Relaxed point defects in Ir2Si3S3 (R-3)

Each is one defect in a periodic cell, named by the atoms that it adds and removes. Nearby atoms may have rearranged, and its site needn't be the most stable one. Unless it was free, the lattice is the bulk crystal's, which may come from another functional.

One S vacancy (Ir16S23Si24, charge -1, atomic moments summing to 0.6 μB), loosely relaxed in r2SCAN+rVV10:
63
Lattice="-5.7385 -9.9394 0 -11.4771 0 0 0 -6.6263 -9.4907" pbc="T T T"
S -6.495 -8.007 -9.488
S -3.696 -10.317 -9.448
S -14.357 -15.768 -8.467
S -7.782 -14.476 -8.46
S -12.267 -9.472 -8.463
Ir -11.469 -13.245 -8.272
Ir -5.681 -13.214 -8.256
Ir -8.634 -8.323 -8.291
Ir -2.905 -8.24 -8.279
Si -8.536 -10.624 -8.06
Si -4.951 -7.164 -8.069
Si -3.957 -11.793 -7.884
Si -16.033 -14.929 -7.207
Si -10.669 -8.453 -7.223
Si -1.98 -6.418 -7.225
Si -12.652 -14.829 -7.073
Si -9.531 -13.443 -7.051
Si -12.393 -11.459 -7.134
Si -6.555 -12.71 -6.15
Si -2.957 -9.209 -6.162
Si -7.74 -7.866 -6.191
Ir -8.591 -11.641 -5.958
Ir -11.469 -6.621 -6.005
Ir -5.812 -6.62 -5.978
Ir -14.363 -11.5 -5.903
S -3.672 -5.402 -5.852
S -14.323 -13.971 -5.789
S -10.738 -10.425 -5.839
S -7.77 -9.631 -4.754
S -4.47 -8.312 -4.758
S -12.748 -8.232 -4.756
S -5.009 -11.866 -4.706
S -9.435 -6.927 -4.739
S -12.227 -4.716 -4.747
S -13.528 -11.146 -3.68
S -6.495 -6.137 -3.686
S -2.885 -2.587 -3.687
Ir -2.869 -5.028 -3.564
Ir -11.401 -9.923 -3.548
Ir -5.734 -9.933 -3.478
Ir -8.632 -4.92 -3.537
Si -9.46 -8.686 -3.319
Si -14.251 -7.307 -3.332
Si -10.692 -3.894 -3.304
Si -10.303 -11.636 -2.463
Si -4.879 -5.114 -2.457
Si -7.714 -3.1 -2.456
Si -15.222 -10.106 -2.254
Si -6.525 -8.098 -2.268
Si -1.159 -1.667 -2.277
Si -12.239 -9.353 -1.447
Si -8.684 -5.925 -1.436
Si -13.352 -5.002 -1.414
Ir -14.282 -8.287 -1.242
Ir -8.568 -8.222 -1.211
Ir -11.542 -3.402 -1.216
Ir -5.731 -3.311 -1.244
S -9.444 -2.069 -1.069
S -2.843 -0.751 -1.052
S -4.9 -7.045 -1.035
S -10.711 -8.534 -0.023
S -10.187 -5.023 -0.007
S -7.03 -4.915 -0.001

One S vacancy (Ir16S23Si24, charge -5, atomic moments summing to 0.6 μB), loosely relaxed in r2SCAN+rVV10:
63
Lattice="-5.7385 -9.9394 0 -11.4771 0 0 0 -6.6263 -9.4907" pbc="T T T"
S -10.646 -15.158 -9.476
S -7.016 -11.595 -9.443
S -6.469 -8.028 -9.447
S -12.256 -9.446 -8.442
S -8.625 -5.897 -8.432
Ir -5.586 -13.178 -8.315
Ir -8.627 -8.354 -8.268
Ir -2.905 -8.195 -8.258
Ir -11.473 -13.254 -8.218
Si -3.727 -11.941 -8.056
Si -8.494 -10.669 -8.051
Si -4.935 -7.154 -8.016
Si -2.004 -6.102 -7.42
Si -16.133 -14.953 -7.291
Si -10.669 -8.42 -7.225
Si -9.366 -13.578 -7.11
Si -12.285 -11.44 -7.022
Si -6.897 -4.912 -7.003
Si -6.563 -12.765 -6.282
Si -2.948 -9.197 -6.19
Si -7.752 -7.891 -6.156
Ir -8.575 -11.674 -5.969
Ir -14.301 -11.509 -5.956
Ir -11.497 -6.61 -6.032
Ir -5.833 -6.636 -5.924
S -14.321 -13.98 -5.789
S -10.691 -10.406 -5.807
S -3.737 -5.378 -5.71
S -5.011 -11.883 -4.773
S -7.773 -9.631 -4.763
S -9.434 -6.927 -4.774
S -4.459 -8.329 -4.729
S -12.764 -8.208 -4.746
S -12.241 -4.727 -4.739
S -13.56 -11.177 -3.665
S -6.525 -6.16 -3.652
S -2.908 -2.586 -3.691
Ir -11.42 -9.928 -3.557
Ir -5.738 -9.95 -3.485
Ir -2.902 -5.04 -3.512
Ir -8.649 -4.926 -3.518
Si -9.502 -8.651 -3.324
Si -14.252 -7.333 -3.309
Si -10.703 -3.868 -3.329
Si -10.327 -11.636 -2.452
Si -4.927 -5.15 -2.434
Si -7.731 -3.128 -2.435
Si -15.222 -10.152 -2.28
Si -1.178 -1.616 -2.275
Si -6.573 -8.194 -2.16
Si -12.21 -9.38 -1.414
Si -8.702 -5.992 -1.405
Si -13.467 -4.589 -1.43
Ir -8.661 -8.27 -1.276
Ir -14.282 -8.342 -1.21
Ir -11.546 -3.324 -1.213
Ir -5.754 -3.327 -1.245
S -8.591 -10.644 -1.059
S -4.955 -7.104 -1.045
S -9.406 -2.105 -1.04
S -13.478 -6.316 -0.038
S -10.189 -5.03 -0.007
S -3.637 -3.597 -0.044

One interstitial Ir atom (Ir17S24Si24, charge +1), loosely relaxed in r2SCAN+rVV10:
65
Lattice="-5.7385 -9.9394 0 -11.4771 0 0 0 -6.6263 -9.4907" pbc="T T T"
S -7.042 -11.543 -9.463
S -3.684 -10.186 -9.468
S -6.469 -8.017 -9.485
S -14.361 -15.806 -8.454
S -7.806 -14.438 -8.422
S -12.247 -9.437 -8.438
Ir -11.478 -13.223 -8.266
Ir -5.681 -13.222 -8.258
Ir -8.621 -8.308 -8.297
Ir -2.878 -8.196 -8.256
Si -8.532 -10.61 -8.058
Si -4.917 -7.133 -8.083
Si -3.74 -11.965 -8.048
Si -16.05 -14.933 -7.197
Si -10.654 -8.402 -7.217
Si -1.957 -6.392 -7.207
Si -12.644 -14.842 -7.067
Si -9.506 -13.406 -7.031
Si -12.297 -11.415 -7.035
Si -6.535 -12.655 -6.171
Si -2.963 -9.221 -6.185
Si -7.754 -7.87 -6.191
Ir -8.569 -11.604 -5.956
Ir -11.479 -6.595 -5.971
Ir -5.809 -6.61 -5.972
Ir -14.333 -11.523 -5.948
S -14.323 -13.979 -5.825
S -10.705 -10.371 -5.828
S -3.678 -5.354 -5.797
S -4.985 -11.842 -4.755
S -7.779 -9.611 -4.754
S -4.463 -8.303 -4.761
S -12.758 -8.19 -4.727
S -9.486 -6.921 -4.707
S -12.255 -4.715 -4.688
S -6.698 -6.411 -3.773
S -8.587 -12.448 -3.686
S -13.587 -11.119 -3.7
Ir -5.779 -4.29 -3.721
Ir -11.472 -9.922 -3.595
Ir -2.952 -4.952 -3.551
Ir -8.578 -4.928 -3.575
Ir -5.732 -9.93 -3.503
Si -9.508 -8.732 -3.269
Si -14.283 -7.306 -3.334
Si -10.669 -3.839 -3.308
Si -10.65 -12.01 -3.003
Si -7.711 -3.056 -2.487
Si -15.237 -10.119 -2.285
Si -6.586 -8.175 -2.274
Si -1.141 -1.533 -2.193
Si -4.659 -5.223 -2.017
Si -12.241 -9.384 -1.466
Si -8.682 -5.912 -1.422
Si -13.46 -4.505 -1.415
Ir -14.298 -8.308 -1.216
Ir -8.585 -8.207 -1.186
Ir -11.51 -3.304 -1.209
Ir -5.749 -3.279 -1.194
S -8.43 -10.6 -0.963
S -4.96 -7.163 -0.984
S -9.419 -2.06 -1.046
S -10.72 -8.515 -0.034
S -13.506 -6.287 -0.032
S -10.19 -4.984 -0.012

One interstitial Ir atom (Ir17S24Si24, charge +3), loosely relaxed in r2SCAN+rVV10:
65
Lattice="-5.7385 -9.9394 0 -11.4771 0 0 0 -6.6263 -9.4907" pbc="T T T"
S -3.683 -10.23 -9.489
S -14.372 -15.807 -8.48
S -7.809 -14.447 -8.455
S -12.252 -9.433 -8.479
Ir -11.481 -13.221 -8.286
Ir -5.693 -13.226 -8.295
Ir -8.628 -8.314 -8.332
Ir -2.895 -8.207 -8.31
Si -3.749 -11.986 -8.052
Si -8.535 -10.611 -8.092
Si -4.931 -7.139 -8.103
Si -1.965 -6.404 -7.252
Si -16.067 -14.937 -7.232
Si -10.665 -8.409 -7.249
Si -12.661 -14.826 -7.084
Si -9.508 -13.403 -7.068
Si -12.296 -11.408 -7.059
Si -6.541 -12.648 -6.204
Si -2.954 -9.22 -6.212
Si -7.758 -7.886 -6.241
Ir -8.582 -11.603 -5.982
Ir -14.328 -11.521 -5.972
Ir -11.493 -6.602 -6.003
Ir -5.813 -6.581 -5.957
S -14.346 -13.97 -5.856
S -10.704 -10.374 -5.835
S -3.672 -5.377 -5.849
S -4.981 -11.838 -4.785
S -7.779 -9.603 -4.788
S -4.468 -8.299 -4.781
S -12.766 -8.22 -4.774
S -9.502 -6.911 -4.771
S -12.264 -4.724 -4.722
S -6.759 -6.381 -3.86
S -8.623 -12.451 -3.724
S -13.533 -11.134 -3.735
Ir -5.748 -4.505 -3.701
Ir -11.418 -9.896 -3.569
Ir -2.949 -4.971 -3.597
Ir -8.591 -4.942 -3.616
Ir -5.735 -9.93 -3.529
Si -14.278 -7.325 -3.371
Si -9.495 -8.654 -3.323
Si -10.676 -3.835 -3.346
Si -10.271 -11.543 -2.47
Si -7.713 -3.057 -2.535
Si -6.883 -11.538 -2.305
Si -15.228 -10.126 -2.314
Si -6.58 -8.204 -2.266
Si -4.537 -5.168 -1.941
Si -12.255 -9.344 -1.475
Si -8.687 -5.909 -1.453
Si -13.422 -4.551 -1.452
Ir -5.74 -3.243 -1.278
Ir -14.305 -8.305 -1.242
Ir -8.593 -8.213 -1.212
Ir -11.513 -3.311 -1.246
S -8.568 -10.651 -1.067
S -9.419 -2.07 -1.082
S -4.945 -7.136 -1.017
S -10.729 -8.509 -0.041
S -13.503 -6.302 -0.049
S -10.191 -4.993 -0.04
S -7.033 -4.898 -0.033
S -6.491 -1.386 -0.012

One interstitial Ir atom (Ir17S24Si24, charge -1), loosely relaxed in r2SCAN+rVV10:
65
Lattice="-5.7385 -9.9394 0 -11.4771 0 0 0 -6.6263 -9.4907" pbc="T T T"
S -6.988 -11.544 -9.472
S -3.697 -10.233 -9.473
Ir -0.413 -6.191 -8.809
S -14.262 -15.787 -8.443
S -7.968 -14.323 -8.392
Ir -5.701 -13.32 -8.353
S -12.213 -9.464 -8.443
Ir -8.558 -8.299 -8.333
Ir -2.841 -8.177 -8.314
Ir -11.49 -13.213 -8.246
Si -3.736 -12.022 -8.083
Si -4.933 -7.155 -8.07
Si -8.531 -10.595 -8.036
Si -10.741 -7.984 -7.684
Si -16 -15.003 -7.263
Si -2.077 -6.315 -7.133
Si -12.617 -14.841 -7.028
Si -9.563 -13.374 -6.986
Si -12.246 -11.428 -6.958
Si -6.526 -12.715 -6.197
Si -2.926 -9.211 -6.173
Si -7.728 -7.881 -6.189
Ir -14.335 -11.526 -5.979
Ir -11.477 -6.584 -5.963
Ir -5.786 -6.62 -5.981
Ir -8.558 -11.624 -5.943
S -14.3 -13.962 -5.811
S -3.722 -5.348 -5.759
S -10.7 -10.514 -5.734
S -4.98 -11.855 -4.806
S -12.743 -8.236 -4.768
S -9.44 -6.934 -4.757
S -7.739 -9.61 -4.732
S -4.468 -8.322 -4.725
S -12.236 -4.684 -4.728
S -6.504 -6.001 -3.788
S -8.629 -12.513 -3.698
S -13.523 -11.159 -3.72
Ir -8.642 -4.9 -3.563
Ir -5.718 -9.997 -3.472
Ir -11.401 -9.926 -3.529
Ir -2.885 -5.013 -3.545
Si -9.442 -8.684 -3.32
Si -14.264 -7.323 -3.338
Si -10.684 -3.864 -3.33
Si -4.973 -5.106 -2.554
Si -10.328 -11.649 -2.478
Si -7.704 -3.113 -2.478
Si -15.197 -10.156 -2.298
Si -1.169 -1.663 -2.297
Si -6.388 -8.721 -1.63
Si -12.247 -9.366 -1.453
Si -8.657 -5.968 -1.49
Si -13.459 -4.575 -1.453
Ir -14.286 -8.315 -1.229
Ir -8.656 -8.246 -1.191
Ir -11.526 -3.345 -1.223
Ir -5.724 -3.319 -1.246
S -4.951 -7.08 -1.139
S -9.37 -2.098 -1.077
S -2.896 -0.775 -1.091
S -10.76 -8.519 -0.009
S -13.506 -6.311 -0.023
S -10.158 -5.005 -0.021
S -6.443 -1.4 0

One interstitial Ir atom (Ir17S24Si24, charge -3), loosely relaxed in r2SCAN+rVV10:
65
Lattice="-5.7385 -9.9394 0 -11.4771 0 0 0 -6.6263 -9.4907" pbc="T T T"
S -10.741 -15.124 -9.448
S -14.472 -15.883 -8.528
S -7.671 -14.556 -8.544
S -12.257 -9.428 -8.468
Ir -5.664 -13.231 -8.317
Ir -8.624 -8.358 -8.315
Ir -2.905 -8.208 -8.293
Ir -11.508 -13.185 -8.175
Si -3.752 -11.967 -8.099
Si -8.531 -10.664 -8.074
Si -4.958 -7.132 -8.075
Si -16.025 -14.981 -7.312
Si -1.91 -6.377 -7.314
Si -10.642 -8.409 -7.247
Si -12.339 -11.349 -7.055
Si -10.034 -13.31 -6.368
Si -6.581 -4.523 -6.428
Si -6.577 -12.708 -6.238
Si -2.981 -9.209 -6.217
Si -7.712 -7.834 -6.239
Ir -14.366 -11.491 -5.984
Ir -11.458 -6.608 -6.027
Ir -8.56 -11.574 -5.925
Ir -5.758 -6.661 -5.935
S -14.399 -13.981 -5.839
S -10.714 -10.326 -5.834
S -3.592 -5.447 -5.843
S -5.018 -11.853 -4.785
S -7.749 -9.588 -4.785
S -4.449 -8.36 -4.763
S -12.759 -8.19 -4.78
S -9.448 -6.95 -4.764
S -12.212 -4.691 -4.783
Ir -5.597 -3.764 -4.253
S -8.5 -12.455 -3.662
S -13.608 -11.09 -3.728
Ir -11.453 -9.869 -3.589
S -6.534 -6.306 -3.639
Ir -8.716 -4.954 -3.572
Ir -5.733 -9.947 -3.507
Ir -2.844 -5.069 -3.541
Si -9.494 -8.688 -3.31
Si -14.231 -7.341 -3.318
Si -10.695 -3.844 -3.323
Si -10.528 -11.873 -2.964
Si -7.508 -3.147 -2.858
Si -4.886 -5.256 -2.486
Si -15.259 -10.175 -2.263
Si -6.566 -8.186 -2.267
Si -1.16 -1.569 -2.224
Si -12.24 -9.383 -1.436
Si -8.712 -5.92 -1.449
Si -13.459 -4.588 -1.436
Ir -5.726 -3.353 -1.355
Ir -14.312 -8.35 -1.241
Ir -8.592 -8.223 -1.229
Ir -11.534 -3.325 -1.219
S -4.952 -7.154 -1.051
S -9.448 -2.074 -1.053
S -8.515 -10.638 -1.023
S -6.465 -1.42 -0.056
S -13.515 -6.331 -0.011
S -10.192 -5.026 0.001
S -7.033 -4.927 -0.044
S -3.7 -3.598 -0.044

One interstitial Ir atom (Ir17S24Si24, charge +2, atomic moments summing to 0.8 μB), loosely relaxed in r2SCAN+rVV10:
65
Lattice="-5.7385 -9.9394 0 -11.4771 0 0 0 -6.6263 -9.4907" pbc="T T T"
S -3.681 -10.214 -9.476
S -14.374 -15.804 -8.48
S -7.811 -14.441 -8.459
S -12.25 -9.432 -8.471
Ir -11.481 -13.22 -8.285
Ir -5.692 -13.219 -8.294
Ir -8.629 -8.307 -8.327
Ir -2.895 -8.203 -8.31
Si -3.749 -11.978 -8.056
Si -8.531 -10.605 -8.089
Si -4.932 -7.137 -8.102
Si -16.068 -14.932 -7.234
Si -10.66 -8.408 -7.244
Si -1.972 -6.395 -7.246
Si -12.654 -14.83 -7.077
Si -9.508 -13.404 -7.06
Si -12.295 -11.408 -7.055
Si -6.538 -12.651 -6.201
Si -2.951 -9.217 -6.212
Si -7.751 -7.872 -6.233
Ir -8.577 -11.601 -5.979
Ir -14.329 -11.519 -5.974
Ir -11.492 -6.6 -6.01
Ir -5.804 -6.593 -5.982
S -14.343 -13.972 -5.852
S -10.702 -10.377 -5.83
S -3.671 -5.368 -5.835
S -4.98 -11.839 -4.784
S -7.774 -9.6 -4.788
S -4.462 -8.3 -4.785
S -12.762 -8.214 -4.772
S -9.504 -6.909 -4.774
S -12.26 -4.714 -4.725
S -6.783 -6.469 -3.836
S -8.616 -12.453 -3.719
S -13.53 -11.136 -3.734
Ir -5.799 -4.516 -3.73
Ir -11.418 -9.895 -3.568
Ir -2.936 -4.965 -3.59
Ir -8.609 -4.942 -3.608
Ir -5.729 -9.932 -3.527
Si -14.276 -7.317 -3.369
Si -9.49 -8.654 -3.326
Si -10.676 -3.841 -3.339
Si -7.665 -3.079 -2.561
Si -10.278 -11.563 -2.483
Si -6.881 -11.532 -2.302
Si -15.225 -10.133 -2.31
Si -6.577 -8.19 -2.275
Si -4.593 -5.188 -1.998
Si -12.257 -9.347 -1.472
Si -8.685 -5.907 -1.454
Si -13.437 -4.539 -1.446
Ir -5.716 -3.242 -1.262
Ir -14.307 -8.305 -1.244
Ir -8.595 -8.211 -1.213
Ir -11.515 -3.305 -1.24
S -8.565 -10.647 -1.068
S -9.411 -2.07 -1.082
S -4.956 -7.149 -1.016
S -10.728 -8.506 -0.045
S -13.508 -6.298 -0.049
S -10.189 -4.989 -0.035
S -7.026 -4.888 -0.031
S -6.491 -1.38 -0.016

One interstitial Ir atom (Ir17S24Si24, charge -2, atomic moments summing to 0.9 μB), loosely relaxed in r2SCAN+rVV10:
65
Lattice="-5.7385 -9.9394 0 -11.4771 0 0 0 -6.6263 -9.4907" pbc="T T T"
Ir -6.059 -16.108 -8.837
S -14.247 -15.783 -8.438
S -7.954 -14.35 -8.395
S -12.241 -9.479 -8.428
Ir -5.677 -13.249 -8.325
Ir -8.554 -8.309 -8.328
Ir -2.928 -8.23 -8.273
Ir -11.485 -13.216 -8.243
Si -3.726 -12.009 -8.072
Si -4.96 -7.175 -8.053
Si -8.539 -10.6 -8.039
Si -10.747 -7.99 -7.716
Si -16.011 -14.995 -7.305
Si -2.042 -6.369 -7.216
Si -12.615 -14.837 -7.022
Si -9.549 -13.393 -6.991
Si -12.244 -11.423 -6.963
Si -6.518 -12.701 -6.198
Si -2.957 -9.223 -6.162
Si -7.738 -7.876 -6.184
Ir -14.328 -11.531 -5.967
Ir -11.476 -6.589 -5.987
Ir -5.797 -6.617 -5.971
Ir -8.557 -11.627 -5.945
S -14.291 -13.964 -5.803
S -3.71 -5.36 -5.775
S -10.7 -10.518 -5.729
S -4.978 -11.859 -4.795
S -12.746 -8.232 -4.776
S -9.447 -6.932 -4.759
S -7.742 -9.61 -4.732
S -4.474 -8.318 -4.71
S -12.231 -4.688 -4.739
S -6.506 -5.996 -3.782
S -8.625 -12.51 -3.698
S -13.525 -11.156 -3.711
Ir -2.883 -5.012 -3.553
Ir -8.647 -4.899 -3.556
Ir -5.719 -9.989 -3.469
Ir -11.4 -9.923 -3.525
Si -9.442 -8.68 -3.314
Si -14.261 -7.319 -3.338
Si -10.693 -3.867 -3.327
Si -4.968 -5.108 -2.555
Si -10.317 -11.641 -2.474
Si -7.709 -3.107 -2.478
Si -15.208 -10.15 -2.283
Si -1.169 -1.652 -2.281
Si -6.371 -8.702 -1.637
Si -12.247 -9.361 -1.45
Si -8.651 -5.964 -1.482
Si -13.472 -4.572 -1.452
Ir -5.727 -3.315 -1.258
Ir -14.284 -8.31 -1.228
Ir -8.644 -8.245 -1.185
Ir -11.535 -3.343 -1.217
S -4.942 -7.049 -1.13
S -9.376 -2.098 -1.072
S -2.896 -0.779 -1.066
S -10.76 -8.524 -0.005
S -13.496 -6.31 -0.023
S -10.167 -5.009 -0.021
S -7.011 -4.908 -0.001
S -3.697 -3.633 -0.006
S -6.45 -1.397 -0.01

One interstitial Ir atom (Ir17S24Si24, charge -4, atomic moments summing to 0.6 μB), loosely relaxed in r2SCAN+rVV10:
65
Lattice="-5.7385 -9.9394 0 -11.4771 0 0 0 -6.6263 -9.4907" pbc="T T T"
S -10.189 -11.656 -9.481
S -10.744 -15.126 -9.441
S -14.481 -15.883 -8.526
S -7.673 -14.55 -8.541
S -12.261 -9.439 -8.464
Ir -5.663 -13.226 -8.322
Ir -8.628 -8.358 -8.312
Ir -2.91 -8.218 -8.299
Ir -11.504 -13.19 -8.166
Si -3.751 -11.964 -8.1
Si -8.518 -10.662 -8.077
Si -4.962 -7.141 -8.072
Si -16.03 -14.974 -7.308
Si -1.924 -6.381 -7.314
Si -10.647 -8.416 -7.243
Si -12.334 -11.356 -7.041
Si -10.006 -13.305 -6.368
Si -6.573 -4.514 -6.391
Si -6.564 -12.705 -6.24
Si -2.981 -9.207 -6.216
Si -7.718 -7.834 -6.236
Ir -14.367 -11.492 -5.983
Ir -11.464 -6.609 -6.041
Ir -8.537 -11.565 -5.937
Ir -5.76 -6.674 -5.937
S -3.573 -5.447 -5.859
S -14.42 -13.99 -5.843
S -10.709 -10.318 -5.831
S -5.015 -11.853 -4.783
S -7.75 -9.58 -4.77
S -4.438 -8.363 -4.766
S -12.766 -8.191 -4.769
S -9.454 -6.959 -4.775
S -12.209 -4.683 -4.799
Ir -5.567 -3.697 -4.262
S -8.469 -12.444 -3.658
S -13.614 -11.095 -3.714
Ir -11.446 -9.86 -3.579
S -6.544 -6.331 -3.641
Ir -8.744 -4.961 -3.569
Ir -5.733 -9.952 -3.49
Ir -2.867 -5.081 -3.543
Si -9.487 -8.683 -3.309
Si -14.228 -7.346 -3.316
Si -10.708 -3.849 -3.32
Si -10.49 -11.851 -2.944
Si -7.472 -3.178 -2.921
Si -4.917 -5.238 -2.523
Si -6.565 -8.183 -2.27
Si -15.265 -10.18 -2.249
Si -1.158 -1.573 -2.227
Si -8.722 -5.921 -1.452
Si -12.243 -9.381 -1.43
Si -13.463 -4.605 -1.448
Ir -5.733 -3.344 -1.359
Ir -14.313 -8.348 -1.235
Ir -8.594 -8.226 -1.223
Ir -11.545 -3.329 -1.215
S -4.957 -7.148 -1.057
S -8.518 -10.641 -1.023
S -9.473 -2.068 -1.037
S -7.035 -4.921 -0.061
S -6.47 -1.422 -0.059
S -13.514 -6.332 -0.006
S -3.704 -3.603 -0.048

One interstitial Si atom (Ir16S24Si25, charge +2), relaxed in r2SCAN+rVV10:
65
Lattice="-5.7385 -9.9394 0 -11.4771 0 0 0 -6.6263 -9.4907" pbc="T T T"
S -6.979 -11.564 -9.481
S -7.801 -14.51 -8.502
Si -0.186 -6.044 -8.543
S -14.332 -15.814 -8.441
S -12.256 -9.466 -8.449
Ir -5.655 -13.302 -8.298
Ir -11.472 -13.243 -8.264
Ir -8.608 -8.343 -8.3
Ir -2.934 -8.237 -8.279
Si -3.71 -11.985 -8.083
Si -8.496 -10.642 -8.074
Si -4.986 -7.186 -8.084
Si -10.62 -8.525 -7.214
Si -15.842 -14.798 -7.071
Si -12.301 -11.421 -7.052
Si -2.185 -6.463 -7.071
Si -6.855 -4.936 -7.052
Si -9.577 -13.398 -6.974
Si -6.525 -12.711 -6.177
Si -2.979 -9.246 -6.186
Si -7.721 -7.897 -6.202
Ir -11.469 -6.595 -6.101
Ir -8.566 -11.633 -5.965
Ir -14.326 -11.534 -5.964
Ir -5.795 -6.641 -5.965
S -14.238 -13.944 -5.752
S -10.692 -10.415 -5.807
S -3.72 -5.376 -5.762
S -4.983 -11.85 -4.776
S -7.769 -9.63 -4.771
S -4.454 -8.325 -4.755
S -12.745 -8.217 -4.788
S -9.453 -6.915 -4.774
S -12.229 -4.701 -4.761
S -8.628 -12.503 -3.7
S -13.539 -11.153 -3.709
S -6.514 -6.149 -3.704
Ir -11.42 -9.919 -3.56
Ir -2.881 -5.014 -3.555
Ir -5.74 -9.935 -3.525
Ir -8.636 -4.914 -3.544
Si -9.489 -8.68 -3.34
Si -14.25 -7.313 -3.324
Si -10.681 -3.856 -3.319
Si -10.324 -11.631 -2.481
Si -4.918 -5.106 -2.486
Si -7.717 -3.099 -2.461
Si -15.243 -10.13 -2.293
Si -6.559 -8.126 -2.311
Si -1.158 -1.603 -2.286
Si -12.262 -9.373 -1.46
Si -8.705 -5.932 -1.453
Si -13.463 -4.56 -1.452
Ir -14.302 -8.314 -1.226
Ir -8.597 -8.226 -1.233
Ir -11.531 -3.32 -1.223
Ir -5.732 -3.312 -1.248
S -8.605 -10.678 -1.066
S -4.944 -7.084 -1.097
S -9.413 -2.081 -1.062
S -10.726 -8.537 -0.032
S -13.503 -6.31 -0.026
S -10.183 -5.004 -0.019
S -3.706 -3.611 -0.005
S -6.499 -1.397 -0.015

One interstitial Si atom (Ir16S24Si25, charge +4), loosely relaxed in r2SCAN+rVV10:
65
Lattice="-5.7385 -9.9394 0 -11.4771 0 0 0 -6.6263 -9.4907" pbc="T T T"
S -14.312 -15.862 -8.52
S -7.939 -14.508 -8.471
S -12.287 -9.476 -8.473
Ir -11.498 -13.254 -8.28
Ir -5.657 -13.225 -8.302
Ir -8.645 -8.341 -8.34
Ir -2.956 -8.293 -8.319
Si -15.125 -11.996 -8.112
Si -8.589 -10.63 -8.142
Si -5.01 -7.22 -8.104
Si -10.671 -8.464 -7.283
Si -15.789 -14.963 -7.234
Si -2.164 -6.563 -7.16
Si -12.303 -11.439 -7.062
Si -6.852 -4.946 -7.053
Si -9.585 -13.405 -7.016
Si -6.592 -14.524 -6.639
Si -6.438 -12.105 -6.376
Si -2.995 -9.278 -6.209
Si -7.737 -7.91 -6.238
Ir -14.333 -11.561 -5.982
Ir -8.574 -11.572 -5.998
Ir -5.808 -6.672 -5.981
Ir -11.475 -6.624 -5.996
S -14.287 -13.997 -5.816
S -10.717 -10.401 -5.833
S -3.72 -5.405 -5.793
S -4.982 -11.801 -4.8
S -7.799 -9.612 -4.756
S -12.777 -8.265 -4.792
S -4.472 -8.344 -4.779
S -9.453 -6.957 -4.784
S -12.27 -4.872 -4.481
S -8.655 -12.518 -3.74
S -13.551 -11.174 -3.735
S -6.545 -6.187 -3.717
Ir -11.449 -9.939 -3.574
Ir -2.935 -5.042 -3.552
Ir -8.667 -4.936 -3.578
Ir -5.759 -9.933 -3.526
Si -9.522 -8.703 -3.352
Si -14.308 -7.345 -3.34
Si -10.655 -3.854 -3.274
Si -10.348 -11.657 -2.503
Si -4.977 -5.121 -2.5
Si -7.733 -3.117 -2.498
Si -6.929 -11.546 -2.305
Si -15.259 -10.144 -2.309
Si -6.592 -8.14 -2.3
Si -12.284 -9.396 -1.477
Si -8.739 -5.956 -1.481
Si -13.513 -4.551 -1.445
Ir -5.772 -3.332 -1.267
Ir -14.329 -8.334 -1.243
Ir -8.631 -8.257 -1.246
Ir -11.562 -3.313 -1.231
S -8.637 -10.701 -1.094
S -4.967 -7.111 -1.053
S -9.436 -2.093 -1.089
S -7.049 -4.944 -0.05
S -10.762 -8.561 -0.036
S -13.518 -6.329 -0.048
S -10.227 -5.02 -0.046
S -3.745 -3.633 -0.027
S -6.525 -1.417 -0.04

One interstitial Si atom (Ir16S24Si25, charge -2), relaxed in r2SCAN+rVV10:
65
Lattice="-5.7385 -9.9394 0 -11.4771 0 0 0 -6.6263 -9.4907" pbc="T T T"
S -14.365 -15.789 -8.476
S -7.835 -14.494 -8.476
S -12.223 -9.484 -8.473
Ir -11.477 -13.253 -8.292
Ir -5.727 -13.292 -8.28
Ir -8.647 -8.272 -8.285
Ir -2.836 -8.254 -8.281
Si -8.033 -10.482 -7.854
Si -5.059 -7.684 -7.851
Si -4.13 -11.65 -7.839
Si -5.74 -9.935 -7.801
Si -16.04 -14.936 -7.23
Si -10.65 -8.461 -7.228
Si -1.997 -6.423 -7.225
Si -12.609 -14.87 -7.074
Si -9.513 -13.428 -7.075
Si -12.314 -11.466 -7.074
Si -6.562 -12.763 -6.164
Si -2.882 -9.24 -6.166
Si -7.776 -7.819 -6.167
Ir -11.474 -6.628 -6.014
Ir -8.57 -11.664 -5.922
Ir -14.306 -11.53 -5.913
Ir -5.821 -6.629 -5.92
S -14.312 -13.975 -5.841
S -10.694 -10.436 -5.838
S -3.697 -5.401 -5.837
S -4.998 -11.87 -4.759
S -7.779 -9.617 -4.765
S -4.441 -8.335 -4.76
S -12.73 -8.235 -4.749
S -9.459 -6.908 -4.74
S -12.241 -4.74 -4.74
S -13.506 -11.192 -3.679
S -6.507 -6.112 -3.673
S -2.937 -2.59 -3.678
Ir -11.402 -9.928 -3.562
Ir -2.9 -5.035 -3.571
Ir -8.646 -4.911 -3.565
Ir -5.743 -9.941 -3.514
Si -9.472 -8.681 -3.34
Si -14.266 -7.332 -3.348
Si -10.693 -3.864 -3.343
Si -10.319 -11.615 -2.418
Si -4.897 -5.136 -2.419
Si -7.731 -3.125 -2.422
Si -15.24 -10.154 -2.287
Si -6.548 -8.117 -2.288
Si -1.177 -1.612 -2.287
Si -12.217 -9.281 -1.487
Si -8.805 -5.935 -1.485
Si -13.405 -4.665 -1.494
Ir -14.31 -8.326 -1.267
Ir -8.589 -8.227 -1.255
Ir -11.537 -3.326 -1.263
Ir -5.738 -3.314 -1.163
S -4.953 -7.096 -1.041
S -9.415 -2.098 -1.036
S -2.857 -0.738 -1.04
S -10.73 -8.447 -0.156
S -13.415 -6.366 -0.17
S -10.272 -5.064 -0.145
S -7.121 -4.997 -0.065
S -6.499 -1.278 -0.059
S -3.603 -3.676 -0.048
